Relaxed surfaces of Sb3AsTe6 (P21/m)

Miller indices refer to the conventional cell with roughly a = 13.4 Å, b = 4.2 Å, c = 13.4 Å, beta = 112.3°. A slab's termination, or an adsorbate's site, needn't be the most stable one. Unless it was free, the lattice is the bulk crystal's, which may come from another functional.

A (10-2) slab (4 As, 12 Sb and 24 Te atoms), relaxed in r2SCAN with the first 16 atoms held:
40
Lattice="4.2201 0 0 0 25.037 0 0 0 25.0319" pbc="T T F"
Te 1.055 2.34 10.324
Sb 3.165 4.581 10.488
Te 1.055 6.851 10.709
As 3.165 9.405 10.653
Te 3.165 15.064 10.772
Te 1.055 11.14 11.013
Te 1.055 18.807 11.039
Te 3.165 22.655 11.218
Te 1.055 0.644 13.814
Te 3.165 4.493 13.993
Te 3.165 12.16 14.019
Te 1.055 8.236 14.26
Te 3.165 16.449 14.323
As 1.055 13.894 14.379
Sb 1.055 18.719 14.544
Te 3.165 20.959 14.708
Te 1.055 14.114 7.108
Te 3.165 17.886 7.34
Te 3.165 0.473 7.358
Te 1.055 21.588 7.569
As 1.055 2.2 7.704
Te 3.165 4.792 7.651
Sb 1.055 7.074 7.917
Te 3.165 9.315 8.046
Sb 3.165 13.081 8.799
Sb 1.055 16.597 9.077
Sb 3.165 20.098 9.241
Sb 1.055 23.626 9.512
Sb 3.165 24.711 15.52
Sb 1.055 3.202 15.79
Sb 3.165 6.702 15.955
Sb 1.055 10.219 16.233
Te 1.055 13.985 16.986
Sb 3.165 16.226 17.115
As 3.165 21.099 17.328
Te 1.055 18.508 17.381
Te 3.165 1.711 17.463
Te 1.055 5.414 17.691
Te 1.055 22.827 17.673
Te 3.165 9.186 17.924

A (20-5) slab (8 As, 24 Sb and 48 Te atoms), relaxed in r2SCAN with the first 37 atoms held:
80
Lattice="4.2201 0 0 0 62.0838 0 0 0 27.1504" pbc="T T F"
Sb 1.055 36.23 11.53
As 3.165 47.06 11.503
Te 3.165 21.791 11.6
Te 3.165 17.265 11.703
Sb 1.055 19.546 11.679
Sb 3.165 32.675 11.662
Te 1.055 48.823 11.674
Te 1.055 44.527 11.833
Te 3.165 12.968 11.862
Sb 1.055 29.117 11.874
Te 1.055 40.001 11.936
Sb 3.165 42.245 11.858
As 1.055 14.732 12.033
Sb 3.165 25.562 12.006
Te 1.055 9.093 12.523
Te 3.165 5.343 12.66
Te 1.055 1.498 12.896
Te 3.165 35.402 13.331
Te 1.055 31.556 13.568
Te 3.165 27.807 13.704
Sb 1.055 11.338 14.222
As 3.165 22.168 14.194
Te 3.165 58.983 14.292
Sb 3.165 7.783 14.354
Te 1.055 23.931 14.366
Te 3.165 54.457 14.395
Sb 1.055 56.738 14.37
Sb 3.165 17.354 14.549
Te 1.055 19.635 14.525
Sb 1.055 4.225 14.566
Te 1.055 15.109 14.627
Te 3.165 50.16 14.553
Sb 3.165 0.67 14.698
As 1.055 51.923 14.725
Te 1.055 46.285 15.215
Te 3.165 42.535 15.351
Te 1.055 38.689 15.588
Te 1.055 58.775 7.248
Te 3.165 55.154 7.472
Te 1.055 51.467 7.562
Sb 1.055 61.086 8.805
Te 3.165 46.687 8.923
Te 3.165 42.156 9.008
Sb 1.055 44.438 9.031
Sb 3.165 57.533 9.115
Te 3.165 37.838 9.181
As 1.055 39.585 9.341
Sb 3.165 50.501 9.315
Sb 1.055 54.025 9.335
Te 1.055 33.987 9.833
Te 3.165 30.245 10.016
Te 1.055 26.387 10.209
Te 3.165 60.49 10.647
Te 3.165 52.627 11.13
Te 1.055 56.49 11.05
Te 3.165 10.545 16.026
Te 1.055 6.659 16.214
Te 3.165 2.879 16.411
As 3.165 59.396 16.889
Te 3.165 29.721 16.999
Sb 1.055 32.023 17.04
Te 3.165 34.256 16.988
Sb 1.055 48.474 16.957
Te 3.165 25.299 17.064
Sb 3.165 44.942 17.062
Te 1.055 61.144 17.053
As 1.055 27.019 17.189
Sb 3.165 54.546 17.198
Te 1.055 56.826 17.234
Sb 1.055 41.446 17.278
Te 1.055 52.296 17.305
Sb 3.165 37.922 17.409
Te 3.165 47.631 18.749
Te 1.055 43.862 18.927
Te 3.165 40.181 19.103
As 3.165 34.583 19.591
Te 1.055 27.439 19.779
Sb 3.165 29.659 19.781
Te 1.055 36.341 19.784
Te 1.055 32.014 19.871

A (10-3) slab (6 As, 18 Sb and 36 Te atoms), relaxed in r2SCAN with the first 31 atoms held:
60
Lattice="4.2201 0 0 0 37.2891 0 0 0 29.3883" pbc="T T F"
Te 3.165 28.36 11.449
Te 1.055 9.609 11.621
Te 3.165 5.879 12.028
As 3.165 22.771 12.344
Te 1.055 24.542 12.388
Te 1.055 2.061 12.542
Te 1.055 20.268 12.857
Sb 3.165 17.995 13.046
Sb 1.055 11.971 13.153
Te 1.055 15.761 13.286
Sb 3.165 8.435 13.542
Sb 1.055 4.901 14.01
Te 3.165 34.864 14.266
Sb 3.165 1.365 14.398
Sb 1.055 32.631 14.506
Te 3.165 30.357 14.695
Te 3.165 11.276 15.01
Te 3.165 26.083 15.163
As 1.055 27.854 15.207
Te 1.055 7.457 15.523
Te 3.165 3.727 15.93
Te 1.055 22.266 16.103
Te 3.165 18.536 16.509
As 3.165 35.427 16.826
Te 1.055 37.198 16.87
Te 1.055 14.717 17.023
Te 1.055 32.924 17.338
Sb 3.165 30.651 17.527
Sb 1.055 24.627 17.635
Te 1.055 28.418 17.767
Sb 3.165 21.091 18.023
Te 1.055 34.202 7.212
Te 3.165 30.596 7.626
Te 1.055 26.842 8.031
Sb 1.055 36.583 8.646
Sb 3.165 33.049 9.145
Sb 1.055 29.582 9.557
Te 3.165 22.215 9.8
Sb 3.165 26.054 9.866
Sb 1.055 19.974 10.068
Te 3.165 17.7 10.207
Te 3.165 36.081 10.517
Te 3.165 13.404 10.697
As 1.055 15.16 10.73
Te 1.055 32.123 11.143
Sb 1.055 17.602 18.516
Te 3.165 10.409 18.736
Sb 1.055 8.182 18.947
Sb 3.165 14.091 18.897
Te 3.165 5.884 19.075
Te 3.165 1.476 19.47
As 1.055 3.201 19.469
Te 3.165 23.92 19.486
Te 1.055 20.133 19.969
Te 3.165 16.465 20.425
As 3.165 10.925 21.307
Te 1.055 12.697 21.369
Te 1.055 8.384 21.771
Sb 3.165 6.028 21.855
Te 1.055 3.814 22.019

A (20-3) slab (6 As, 18 Sb and 36 Te atoms), relaxed in r2SCAN with the first 36 atoms held:
60
Lattice="4.2201 0 0 0 38.9996 0 0 0 30.4553" pbc="T T F"
Te 1.055 13.602 11.425
Te 1.055 31.972 11.799
Te 3.165 17.364 12.259
Te 1.055 1.539 12.561
Te 3.165 35.733 12.633
Sb 3.165 12.309 12.928
Sb 3.165 3.718 13.106
Te 1.055 21.005 13.163
Te 3.165 24.913 13.597
Te 1.055 5.917 13.712
Sb 1.055 15.763 13.782
As 3.165 8.443 14.094
As 1.055 26.56 14.249
Sb 3.165 19.241 14.561
Te 3.165 29.086 14.631
Te 1.055 10.091 14.746
Te 3.165 13.998 15.18
Sb 1.055 31.285 15.237
Sb 1.055 22.694 15.415
Te 1.055 38.27 15.71
Te 3.165 33.465 15.782
Te 1.055 17.64 16.084
Te 3.165 3.032 16.544
Te 1.055 26.206 16.846
Te 3.165 21.401 16.918
Sb 3.165 36.977 17.212
Te 1.055 6.673 17.448
Sb 3.165 28.386 17.391
Te 3.165 10.581 17.882
Te 1.055 30.585 17.997
Sb 1.055 1.431 18.067
As 3.165 33.111 18.379
As 1.055 12.228 18.534
Sb 3.165 4.909 18.846
Te 3.165 14.754 18.916
Te 1.055 34.758 19.031
Te 1.055 28.038 7.1
Te 3.165 31.693 8.003
Sb 3.165 26.766 8.583
Te 1.055 35.307 8.862
Te 3.165 0.204 9.327
Sb 1.055 30.162 9.512
As 1.055 1.852 9.961
Te 3.165 4.402 10.338
Sb 3.165 33.582 10.263
Te 3.165 28.298 10.876
Sb 1.055 6.61 10.996
Sb 1.055 37.004 11.122
Te 3.165 8.793 11.506
Sb 1.055 17.056 19.538
Te 3.165 38.663 19.461
Sb 1.055 8.333 19.709
Te 3.165 19.185 20.034
Te 1.055 3.306 20.314
Te 1.055 11.887 21.116
Te 3.165 7.014 21.198
Sb 3.165 14.099 21.625
Te 1.055 16.287 22.272
As 3.165 18.937 22.668
Te 1.055 20.542 23.238
